Relaxed structures from a DFT study of these cases:
- a Ge dangling bond (backed by three Ge) with added H near the interface of GeO2 on Ge(001) (model 2)
- a Ge dangling bond (backed by three Ge) near the interface of GeO2 on Ge(001) (model 2)

They can include metastable forms and reference structures, such as a clean host or a free molecule. Learned potentials proposed many of the starting structures, and made any amorphous part.

A periodic cell (Ge124H5O64, net moment 1 μB), relaxed in r2SCAN:
193
Lattice="11.3532 0 0 0 11.3532 0 -0.3471 0.6245 28.2975" pbc="T T T"
O 11.121 2.522 0.055
Ge 4.572 4.329 0.087
O 6.202 8.181 0.098
Ge 7.642 1.674 0.159
O 0.664 8.395 0.155
O 3.977 9.79 0.314
O 9.873 10.177 0.867
O 9.549 4.508 1.01
Ge 5.208 8.972 1.32
Ge 2.908 5.71 1.411
Ge 5.864 2.831 1.528
Ge 11.081 9.023 1.528
Ge 8.405 5.724 1.629
Ge 8.711 11.349 1.606
Ge 2.253 0.766 1.741
Ge 0.381 2.451 1.73
Ge 1.375 4.421 2.832
Ge 4.128 7.293 2.831
Ge 9.819 7.32 2.836
Ge 6.916 10.155 2.798
Ge 4.198 1.652 2.946
Ge 1.306 10.231 2.99
Ge 9.921 1.511 3.096
Ge 6.975 4.383 3.054
Ge 11.268 5.868 4.231
Ge 5.584 0.183 4.332
Ge 5.555 5.911 4.329
Ge 2.736 8.71 4.3
Ge 8.329 8.685 4.252
Ge 8.465 3 4.403
Ge 2.805 3.116 4.359
Ge 11.267 0.137 4.539
Ge 9.898 4.457 5.746
Ge 1.304 7.284 5.719
Ge 7.006 7.274 5.749
Ge 1.382 1.643 5.776
Ge 6.995 1.596 5.781
Ge 4.155 4.522 5.802
Ge 4.18 10.111 5.762
Ge 9.761 10.056 5.779
Ge 8.45 5.863 7.147
Ge 2.771 0.219 7.176
Ge 8.422 0.179 7.193
Ge -0.046 3.048 7.186
Ge 5.601 3.08 7.167
Ge 2.722 5.912 7.205
Ge 5.611 8.692 7.181
Ge 11.226 8.668 7.175
Ge 9.864 1.609 8.586
Ge 4.136 1.702 8.581
Ge 1.328 4.465 8.637
Ge 7.026 4.47 8.592
Ge 9.855 7.236 8.619
Ge 4.173 7.303 8.62
Ge 1.319 10.136 8.56
Ge 7.075 10.07 8.605
H 4.517 10.526 8.79
Ge 5.44 11.398 9.878
Ge 8.416 3.014 9.984
Ge 5.583 5.855 10.035
Ge 8.444 8.642 10.035
Ge 2.716 8.715 9.996
Ge -0.079 11.54 10.022
Ge 2.742 3.062 10.067
Ge -0.114 5.827 10.058
Ge 6.948 1.626 11.381
Ge 1.332 7.279 11.411
Ge 9.854 10.081 11.42
Ge 1.332 1.609 11.48
Ge 4.178 4.449 11.505
Ge 9.803 4.399 11.462
Ge 6.978 7.276 11.482
Ge 4.106 10.099 11.463
Ge 8.351 11.501 12.724
Ge -0.076 8.661 12.844
Ge -0.112 3.02 12.899
Ge 5.603 3.025 12.934
Ge 8.391 5.821 12.884
Ge 2.752 5.91 12.868
Ge 5.507 8.702 12.866
Ge 2.782 11.548 12.895
Ge 9.75 1.509 14.172
Ge 1.378 10.059 14.238
Ge 6.932 10.168 14.197
Ge 1.324 4.517 14.274
Ge 9.899 7.191 14.256
Ge 4.224 1.549 14.363
Ge 6.991 4.47 14.42
Ge 4.114 7.325 14.37
Ge 8.266 8.562 15.411
Ge -0.073 11.494 15.506
Ge 8.389 2.898 15.64
Ge 2.786 3.091 15.574
Ge -0.104 5.847 15.823
Ge 5.84 6.278 15.794
Ge 2.681 8.698 15.83
Ge 5.632 11.451 15.851
O 7.095 7.465 16.157
H 3.607 3.948 16.545
Ge 1.188 1.761 16.78
O 8.835 9.361 16.87
Ge 10.103 3.982 16.96
Ge 7.058 1.599 17.199
Ge 1.06 7.47 17.309
Ge 4.052 10.118 17.284
Ge 10.38 10.091 17.267
O 0.045 2.906 17.54
O 5.238 6.192 17.475
O 0.02 8.775 17.923
O 5.92 2.726 18.042
Ge 2.594 0.549 18.362
O 9.207 4.239 18.466
O 4.564 8.922 18.528
O 9.99 11.245 18.533
O 1.685 6.629 18.752
Ge 5.294 7.351 18.805
Ge 8.356 0.454 18.929
O 7.321 10.37 18.978
O 3.334 2.016 19.09
Ge 4.99 2.386 19.486
O 1.599 11.009 19.509
O 6.8 7.722 19.635
O 4.397 6.399 19.989
Ge 9.867 4.225 20.078
O 5.607 0.89 20.16
H 8.497 1.162 20.273
O 10.784 5.713 20.259
Ge 1.177 5.898 20.267
Ge 7.285 9.261 20.309
O 10.861 2.828 20.451
O 1.888 4.292 20.528
O 5.162 3.628 20.68
O 8.859 9.067 21.016
O 8.46 3.991 21.069
Ge 5.033 5.288 21.178
Ge 1.099 11.268 21.157
Ge 0.967 3.051 21.393
O 10.745 11.069 21.386
O 1.717 1.499 21.602
O 6.342 9.988 21.619
O 1.576 6.891 21.651
Ge 5.707 11.603 21.779
O 6.537 5.844 21.859
O 1.815 9.957 22.037
O 4.001 8.294 22.347
Ge 9.745 9.941 22.255
Ge 7.891 4.911 22.428
O 3.877 5.377 22.483
O 4.191 11.328 22.587
O 6.502 1.489 22.695
Ge 2.993 6.866 22.672
Ge 3.34 9.841 22.843
O 9.239 5.905 22.905
O 0.523 3.633 22.978
O 10.414 8.606 23.152
O 8.773 10.963 23.297
O 7.445 3.916 23.779
Ge 9.367 7.374 23.828
O 7.717 7.973 23.981
Ge 6.718 2.389 24.169
O 0.6 11.082 24.21
O 2.631 6.965 24.384
H 1.304 10.429 24.371
Ge 0.917 3.289 24.642
O 2.996 9.756 24.578
O 2.562 2.701 24.746
Ge 8.461 11.235 24.995
O 5.334 2.818 25.132
O 7.851 1.515 25.167
O 10.242 7.093 25.295
O 5.12 8.129 25.349
O -0.134 2.138 25.435
O 0.716 4.828 25.407
Ge 3.369 8.217 25.371
Ge 6.828 8.501 25.398
O 7.141 10.221 25.567
Ge 0.108 11.778 25.727
Ge 3.81 2.747 25.959
O 9.847 11.142 26.066
Ge 10.78 5.701 26.176
O 9.375 4.705 26.512
O 7.539 7.564 26.691
O 2.547 8.161 26.892
O 3.847 1.302 26.959
O 3.498 4.139 26.982
O 1.271 11.355 26.97
H 6.624 1.811 27.188
O 5.346 6.1 27.635
O 0.158 6.37 27.606
Ge 9.172 3.871 28.046
Ge 2.675 11.793 27.967
Ge 6.612 7.228 28.141
Ge 1.32 7.614 28.058

A periodic cell (Ge124H5O64, net moment 1 μB), relaxed in r2SCAN:
193
Lattice="11.3532 0 0 0 11.3532 0 -0.3471 0.6245 28.2975" pbc="T T T"
O 11.128 2.506 0.066
Ge 4.584 4.312 0.079
O 6.208 8.164 0.087
Ge 7.663 1.66 0.181
O 0.69 8.384 0.168
O 3.978 9.771 0.312
O 9.882 10.162 0.856
O 9.558 4.495 1.02
Ge 5.214 8.953 1.311
Ge 2.919 5.676 1.407
Ge 5.876 2.825 1.526
Ge 11.084 9.008 1.527
Ge 8.41 5.712 1.629
Ge 8.741 11.332 1.626
Ge 2.26 0.749 1.742
Ge 0.396 2.433 1.738
Ge 1.384 4.398 2.845
Ge 4.14 7.26 2.812
Ge 9.823 7.306 2.835
Ge 6.928 10.136 2.782
Ge 4.204 1.651 2.933
Ge 1.295 10.22 2.988
Ge 9.958 1.492 3.132
Ge 6.983 4.374 3.06
Ge 11.269 5.848 4.233
Ge 2.715 8.664 4.248
Ge 8.328 8.669 4.249
Ge 5.598 0.181 4.295
Ge 5.563 5.903 4.341
Ge 8.469 2.977 4.41
Ge 2.815 3.083 4.382
Ge -0.045 0.113 4.596
Ge 4.206 10.039 5.635
Ge 9.913 4.425 5.75
Ge 1.294 7.271 5.718
Ge 6.985 1.584 5.783
Ge 4.154 4.518 5.8
Ge 7.03 7.254 5.767
Ge 9.734 10.052 5.778
Ge 1.457 1.589 5.863
Ge 8.386 0.162 7.208
Ge -0.03 3.014 7.21
Ge 5.588 3.075 7.167
Ge 8.46 5.828 7.162
Ge 2.707 5.897 7.202
Ge 11.171 8.638 7.158
Ge 5.59 8.681 7.151
Ge 3.018 11.259 7.435
H 3.976 10.316 8.343
Ge 9.824 1.616 8.592
Ge 4.177 1.719 8.637
Ge 7.003 4.469 8.601
Ge 9.807 7.245 8.637
Ge 4.137 7.317 8.603
Ge 1.193 10.087 8.59
Ge 6.945 10.137 8.62
Ge 1.299 4.48 8.65
Ge 5.57 0.262 10.034
Ge 8.409 3.041 10.006
Ge 5.558 5.873 10.028
Ge 2.671 8.719 9.991
Ge 8.368 8.683 10.016
Ge 11.22 11.554 10.037
Ge 2.724 3.074 10.069
Ge -0.125 5.864 10.079
Ge 1.342 7.285 11.445
Ge 9.813 10.08 11.423
Ge 4.111 10.159 11.366
Ge 1.316 1.612 11.478
Ge 6.996 1.66 11.454
Ge 9.805 4.421 11.47
Ge 4.171 4.455 11.507
Ge 6.957 7.286 11.478
Ge -0.091 8.671 12.846
Ge 5.474 8.738 12.816
Ge 8.372 11.513 12.774
Ge -0.115 3.029 12.905
Ge 8.38 5.837 12.89
Ge 2.754 5.908 12.891
Ge 2.785 11.546 12.866
Ge 5.6 3.048 12.956
Ge 9.768 1.518 14.203
Ge 1.377 10.074 14.227
Ge 6.901 10.172 14.182
Ge 1.322 4.518 14.287
Ge 9.89 7.207 14.262
Ge 4.212 1.553 14.356
Ge 6.983 4.49 14.435
Ge 4.114 7.359 14.357
Ge 8.249 8.582 15.402
Ge -0.04 11.52 15.52
Ge 8.384 2.908 15.65
Ge 2.79 3.097 15.584
Ge -0.114 5.852 15.824
Ge 5.842 6.311 15.79
Ge 2.668 8.709 15.829
Ge 5.619 11.456 15.847
O 7.111 7.473 16.185
H 3.632 3.96 16.533
Ge 1.201 1.781 16.807
O 8.813 9.45 16.822
Ge 10.097 3.991 16.969
Ge 7.052 1.597 17.198
Ge 1.044 7.476 17.307
Ge 4.042 10.127 17.286
Ge 10.38 10.113 17.255
O 5.218 6.212 17.461
O 0.046 2.925 17.553
O -0.025 8.763 17.91
O 5.913 2.724 18.042
Ge 2.596 0.558 18.381
O 9.199 4.245 18.474
O 4.557 8.932 18.53
O 9.993 11.258 18.531
O 1.669 6.639 18.753
Ge 5.285 7.359 18.801
Ge 8.355 0.456 18.929
O 7.331 10.365 18.984
O 3.339 2.015 19.124
Ge 4.998 2.388 19.497
O 1.607 11.001 19.52
O 6.794 7.721 19.632
O 4.396 6.399 19.984
Ge 9.859 4.227 20.086
O 5.625 0.892 20.165
H 8.496 1.167 20.271
O 10.774 5.715 20.267
Ge 1.168 5.901 20.267
Ge 7.287 9.255 20.313
O 10.85 2.83 20.464
O 1.877 4.293 20.526
O 5.178 3.634 20.686
O 8.856 9.049 21.026
O 8.448 3.992 21.072
Ge 5.035 5.294 21.178
Ge 1.096 11.265 21.165
Ge 0.962 3.053 21.397
O 10.742 11.056 21.383
O 1.705 1.499 21.608
O 1.571 6.893 21.649
O 6.343 9.983 21.622
Ge 5.712 11.599 21.781
O 6.534 5.852 21.87
O 1.811 9.957 22.052
O 3.998 8.294 22.345
Ge 9.745 9.93 22.258
Ge 7.885 4.91 22.434
O 3.872 5.378 22.477
O 4.189 11.328 22.581
O 6.507 1.48 22.702
Ge 2.989 6.867 22.669
Ge 3.342 9.84 22.846
O 9.24 5.895 22.91
O 0.529 3.638 22.985
O 10.421 8.598 23.156
O 8.776 10.953 23.301
O 7.438 3.914 23.784
Ge 9.373 7.365 23.831
O 7.725 7.97 23.981
Ge 6.723 2.382 24.173
O 0.596 11.075 24.21
O 2.629 6.965 24.381
H 1.297 10.419 24.368
Ge 0.924 3.281 24.646
O 3.006 9.753 24.584
O 2.566 2.685 24.746
Ge 8.463 11.227 24.998
O 5.341 2.801 25.142
O 7.859 1.51 25.169
O 10.25 7.079 25.296
O 5.127 8.116 25.345
O -0.13 2.13 25.438
O 0.728 4.815 25.423
Ge 3.376 8.21 25.371
Ge 6.833 8.493 25.397
O 7.143 10.214 25.57
Ge 0.108 11.77 25.73
Ge 3.814 2.727 25.96
O 9.848 11.134 26.07
Ge 10.786 5.69 26.18
O 9.383 4.693 26.52
O 7.547 7.552 26.686
O 2.558 8.143 26.895
O 3.849 1.283 26.96
O 3.501 4.119 26.982
O 1.271 11.341 26.97
H 6.659 1.765 27.214
O 5.351 6.087 27.623
O 0.154 6.365 27.612
Ge 2.676 11.775 27.966
Ge 9.182 3.859 28.055
Ge 6.619 7.211 28.134
Ge 1.331 7.596 28.061

A periodic cell (Ge124H5O64, charge +1), relaxed in r2SCAN:
193
Lattice="11.3532 0 0 0 11.3532 0 -0.3471 0.6245 28.2975" pbc="T T T"
O 11.106 2.515 0.048
Ge 7.63 1.675 0.146
Ge 4.565 4.323 0.076
O 6.188 8.17 0.097
O 0.658 8.397 0.156
O 3.949 9.781 0.324
O 9.855 10.176 0.86
O 9.529 4.488 1.018
Ge 5.19 8.963 1.311
Ge 2.9 5.709 1.391
Ge 5.856 2.832 1.523
Ge 11.061 9.021 1.516
Ge 8.389 5.718 1.612
Ge 8.698 11.352 1.594
Ge 2.239 0.765 1.724
Ge 0.368 2.449 1.719
Ge 1.363 4.425 2.809
Ge 4.115 7.281 2.823
Ge 9.8 7.315 2.819
Ge 6.891 10.158 2.771
Ge 4.185 1.649 2.929
Ge 1.283 10.235 2.974
Ge 9.909 1.514 3.088
Ge 6.961 4.391 3.051
Ge 11.25 5.859 4.212
Ge 8.289 8.68 4.214
Ge 5.571 0.183 4.317
Ge 2.803 3.13 4.332
Ge 5.538 5.912 4.338
Ge 2.709 8.701 4.268
Ge 8.449 3.001 4.392
Ge 11.253 0.137 4.535
Ge 9.883 4.455 5.735
Ge 1.29 7.277 5.696
Ge 4.162 10.085 5.719
Ge 9.693 10.069 5.732
Ge 6.976 1.599 5.769
Ge 1.376 1.669 5.751
Ge 4.142 4.513 5.804
Ge 6.994 7.285 5.755
Ge 2.807 0.243 7.117
Ge 8.436 5.854 7.147
Ge 11.124 8.63 7.091
Ge 8.377 0.173 7.193
Ge -0.062 3.047 7.182
Ge 5.575 3.052 7.173
Ge 2.691 5.894 7.199
Ge 5.583 8.706 7.179
Ge 1.065 10.349 8.302
Ge 4.17 1.629 8.617
Ge 9.828 1.617 8.576
Ge 1.322 4.444 8.641
Ge 7.028 4.436 8.589
Ge 4.228 7.215 8.592
Ge 9.819 7.24 8.633
Ge 6.988 10.117 8.627
H 1.978 9.267 9.152
Ge 5.599 0.224 10.015
Ge 8.43 3.028 10.002
Ge 8.39 8.662 10.026
Ge 11.223 0.227 10.052
Ge 2.752 3.03 10.058
Ge -0.11 5.83 10.055
Ge 5.62 5.808 10.052
Ge 2.964 8.487 10.232
Ge 7.004 1.652 11.444
Ge 9.835 10.061 11.419
Ge 1.342 1.613 11.492
Ge 4.186 4.417 11.508
Ge 9.82 4.406 11.477
Ge 1.317 7.222 11.49
Ge 6.985 7.267 11.494
Ge 4.197 10.186 11.452
Ge 8.389 11.502 12.765
Ge -0.101 3.019 12.92
Ge 8.402 5.819 12.903
Ge 2.78 5.867 12.913
Ge -0.075 8.672 12.864
Ge 5.53 8.712 12.871
Ge 2.788 11.544 12.9
Ge 5.614 3.026 12.966
Ge 9.778 1.504 14.206
Ge 6.951 10.168 14.218
Ge 1.337 4.494 14.314
Ge 9.915 7.186 14.271
Ge 1.395 10.056 14.252
Ge 4.238 1.537 14.38
Ge 7.002 4.469 14.443
Ge 4.132 7.335 14.376
Ge 8.285 8.559 15.426
Ge -0.04 11.5 15.53
Ge 2.808 3.074 15.607
Ge 8.4 2.892 15.66
Ge -0.093 5.842 15.843
Ge 5.859 6.285 15.803
Ge 2.691 8.691 15.846
Ge 5.648 11.445 15.873
O 7.13 7.449 16.173
H 3.647 3.943 16.551
Ge 1.209 1.758 16.82
O 8.848 9.378 16.871
Ge 10.11 3.978 16.979
Ge 7.069 1.599 17.227
Ge 1.067 7.466 17.328
Ge 4.059 10.118 17.301
Ge 10.396 10.096 17.281
O 5.233 6.201 17.469
O 0.061 2.913 17.554
O 0.028 8.775 17.933
O 5.919 2.727 18.044
Ge 2.61 0.547 18.398
O 9.204 4.236 18.474
O 4.567 8.919 18.535
O 10.005 11.264 18.53
O 1.691 6.623 18.76
Ge 5.297 7.346 18.815
Ge 8.369 0.451 18.955
O 7.344 10.361 18.985
O 3.351 2.011 19.119
Ge 5.008 2.389 19.505
O 1.618 10.991 19.529
O 6.807 7.716 19.634
O 4.399 6.39 19.989
Ge 9.859 4.231 20.092
O 5.643 0.894 20.161
H 8.516 1.158 20.297
O 10.779 5.718 20.254
Ge 1.173 5.894 20.278
Ge 7.293 9.252 20.318
O 10.848 2.831 20.462
O 1.879 4.286 20.533
O 5.179 3.632 20.695
O 8.863 9.053 21.026
O 8.445 4.002 21.071
Ge 5.034 5.291 21.192
Ge 1.096 11.262 21.173
Ge 0.957 3.048 21.402
O 10.74 11.062 21.378
O 1.708 1.497 21.604
O 6.343 9.981 21.621
O 1.569 6.892 21.656
Ge 5.713 11.598 21.781
O 6.532 5.857 21.877
O 1.801 9.95 22.06
O 3.997 8.292 22.348
Ge 9.747 9.938 22.262
Ge 7.886 4.917 22.439
O 3.868 5.377 22.487
O 4.178 11.328 22.554
O 6.499 1.478 22.708
Ge 2.986 6.867 22.677
Ge 3.339 9.84 22.842
O 9.242 5.902 22.914
O 0.514 3.633 22.986
O 10.42 8.608 23.162
O 8.772 10.965 23.296
O 7.436 3.917 23.785
Ge 9.37 7.375 23.83
O 7.719 7.974 23.976
Ge 6.716 2.388 24.175
O 0.591 11.091 24.203
O 2.622 6.972 24.388
H 1.29 10.432 24.358
Ge 0.912 3.287 24.647
O 3.01 9.766 24.581
O 2.555 2.692 24.746
Ge 8.454 11.236 24.993
O 5.334 2.811 25.146
O 7.851 1.518 25.174
O 10.242 7.096 25.3
O -0.14 2.139 25.447
O 0.716 4.824 25.419
O 5.12 8.119 25.359
Ge 3.37 8.222 25.369
Ge 6.826 8.503 25.388
O 7.131 10.223 25.561
Ge 0.096 11.777 25.724
Ge 3.804 2.736 25.956
O 9.839 11.137 26.066
Ge 10.777 5.702 26.174
O 9.365 4.712 26.51
O 7.538 7.57 26.686
O 2.543 8.168 26.892
O 3.84 1.292 26.96
O 3.483 4.123 26.986
O 1.256 11.343 26.968
H 6.598 1.794 27.189
O 5.341 6.088 27.622
O 0.148 6.369 27.611
Ge 9.16 3.868 28.034
Ge 1.311 7.617 28.044
Ge 2.661 11.783 27.953
Ge 6.601 7.222 28.122

A periodic cell (Ge124H5O64, charge +1), relaxed in r2SCAN:
193
Lattice="11.3532 0 0 0 11.3532 0 -0.3471 0.6245 28.2975" pbc="T T T"
O 11.116 2.5 0.049
Ge 7.643 1.659 0.145
Ge 4.573 4.312 0.075
O 6.203 8.158 0.097
O 0.684 8.395 0.157
O 3.969 9.774 0.322
O 9.87 10.164 0.86
O 9.54 4.472 1.019
Ge 5.207 8.952 1.311
Ge 2.907 5.691 1.393
Ge 5.867 2.818 1.517
Ge 11.08 9.012 1.515
Ge 8.401 5.706 1.608
Ge 8.713 11.34 1.596
Ge 2.247 0.746 1.722
Ge 0.378 2.433 1.72
Ge 1.377 4.402 2.816
Ge 4.124 7.27 2.816
Ge 9.822 7.299 2.808
Ge 6.914 10.141 2.78
Ge 4.199 1.626 2.92
Ge 6.974 4.375 3.045
Ge 1.293 10.224 2.982
Ge 9.923 1.498 3.095
Ge 11.26 5.844 4.209
Ge 8.346 8.679 4.218
Ge 5.582 0.169 4.315
Ge 2.805 3.081 4.335
Ge 5.55 5.9 4.326
Ge 2.722 8.686 4.268
Ge 8.46 2.986 4.392
Ge 11.266 0.124 4.547
Ge 9.899 4.437 5.734
Ge 1.283 7.277 5.691
Ge 7.041 7.263 5.718
Ge 4.159 10.087 5.718
Ge 1.395 1.626 5.782
Ge 6.992 1.579 5.768
Ge 4.162 4.474 5.779
Ge 9.745 10.047 5.774
Ge 2.662 5.836 7.145
Ge 8.452 5.84 7.144
Ge 5.649 8.721 7.114
Ge 2.788 0.185 7.173
Ge 8.392 0.158 7.197
Ge -0.053 3.029 7.185
Ge 5.586 3.031 7.172
Ge 11.193 8.639 7.16
Ge 4.391 7.043 8.368
Ge 1.238 10.175 8.518
Ge 4.166 1.619 8.607
Ge 9.841 1.6 8.583
Ge 7.046 4.414 8.58
Ge 9.821 7.238 8.624
Ge 6.992 10.118 8.641
Ge 1.314 4.434 8.657
H 3.557 8.076 9.351
Ge 5.583 0.229 10.021
Ge 8.441 3.015 10.003
Ge 8.401 8.665 10.028
Ge -0.112 11.562 10.037
Ge 2.747 3.015 10.059
Ge -0.124 5.838 10.058
Ge 5.642 5.782 10.059
Ge 2.475 8.966 10.225
Ge 6.993 1.662 11.444
Ge 9.828 10.085 11.425
Ge 1.316 1.618 11.499
Ge 4.163 4.423 11.503
Ge 9.807 4.416 11.48
Ge 1.286 7.258 11.483
Ge 6.971 7.289 11.486
Ge 4.157 10.22 11.466
Ge 5.486 8.719 12.85
Ge 8.371 11.515 12.767
Ge -0.116 3.035 12.922
Ge 8.382 5.834 12.9
Ge 2.768 5.906 12.888
Ge -0.112 8.683 12.885
Ge 2.78 11.59 12.929
Ge 5.602 3.045 12.968
Ge 9.766 1.515 14.208
Ge 6.915 10.175 14.194
Ge 1.327 4.524 14.294
Ge 9.883 7.197 14.288
Ge 1.383 10.072 14.252
Ge 4.231 1.575 14.406
Ge 6.991 4.484 14.447
Ge 4.114 7.346 14.378
Ge 8.25 8.582 15.42
Ge -0.044 11.521 15.532
Ge 2.796 3.12 15.613
Ge 8.389 2.901 15.663
Ge -0.107 5.852 15.839
Ge 5.844 6.3 15.806
Ge 2.674 8.706 15.848
Ge 5.637 11.454 15.872
O 7.095 7.485 16.187
H 3.619 3.994 16.566
Ge 1.205 1.783 16.817
O 8.818 9.442 16.84
Ge 10.101 3.988 16.979
Ge 7.061 1.602 17.228
Ge 1.046 7.478 17.325
Ge 4.049 10.127 17.302
Ge 10.38 10.116 17.273
O 5.217 6.206 17.471
O 0.049 2.923 17.56
O -0.017 8.772 17.92
O 5.908 2.728 18.043
Ge 2.601 0.56 18.393
O 9.196 4.248 18.474
O 4.558 8.927 18.535
O 9.996 11.273 18.535
O 1.673 6.639 18.76
Ge 5.287 7.354 18.815
Ge 8.359 0.458 18.96
O 7.338 10.365 18.992
O 3.342 2.02 19.123
Ge 5 2.393 19.506
O 1.601 11.004 19.518
O 6.798 7.721 19.633
O 4.392 6.396 19.991
Ge 9.849 4.239 20.092
O 5.631 0.896 20.164
H 8.504 1.167 20.3
O 10.768 5.726 20.258
Ge 1.162 5.903 20.277
Ge 7.287 9.253 20.322
O 10.837 2.839 20.467
O 1.868 4.294 20.526
O 5.179 3.638 20.694
O 8.857 9.05 21.03
O 8.431 4.008 21.066
Ge 5.028 5.296 21.192
Ge 1.09 11.267 21.167
Ge 0.951 3.056 21.399
O 10.735 11.06 21.377
O 1.7 1.502 21.601
O 6.337 9.983 21.624
O 1.561 6.897 21.656
Ge 5.709 11.6 21.783
O 6.523 5.861 21.885
O 1.804 9.956 22.048
O 3.992 8.293 22.348
Ge 9.745 9.934 22.262
Ge 7.878 4.919 22.439
O 3.857 5.376 22.483
O 4.179 11.331 22.567
O 6.502 1.48 22.706
Ge 2.98 6.868 22.675
Ge 3.336 9.842 22.841
O 9.239 5.9 22.909
O 0.521 3.64 22.987
O 10.423 8.604 23.159
O 8.772 10.959 23.299
O 7.439 3.916 23.786
Ge 9.372 7.372 23.827
O 7.723 7.975 23.974
Ge 6.72 2.386 24.174
O 0.588 11.085 24.198
O 2.621 6.969 24.388
H 1.285 10.423 24.351
Ge 0.919 3.284 24.646
O 3.003 9.761 24.58
O 2.561 2.685 24.744
Ge 8.459 11.232 24.996
O 5.34 2.808 25.148
O 7.856 1.514 25.172
O 10.247 7.087 25.295
O -0.133 2.134 25.443
O 0.726 4.817 25.427
O 5.123 8.12 25.354
Ge 3.372 8.218 25.366
Ge 6.829 8.5 25.387
O 7.139 10.219 25.569
Ge 0.102 11.772 25.721
Ge 3.808 2.729 25.955
O 9.845 11.135 26.069
Ge 10.782 5.696 26.173
O 9.374 4.703 26.512
O 7.542 7.557 26.678
O 2.558 8.155 26.895
O 3.848 1.285 26.96
O 3.487 4.114 26.986
O 1.268 11.335 26.96
H 6.614 1.773 27.19
O 5.348 6.078 27.62
O 0.146 6.37 27.611
Ge 2.672 11.77 27.95
Ge 9.171 3.854 28.033
Ge 1.322 7.606 28.044
Ge 6.612 7.209 28.118
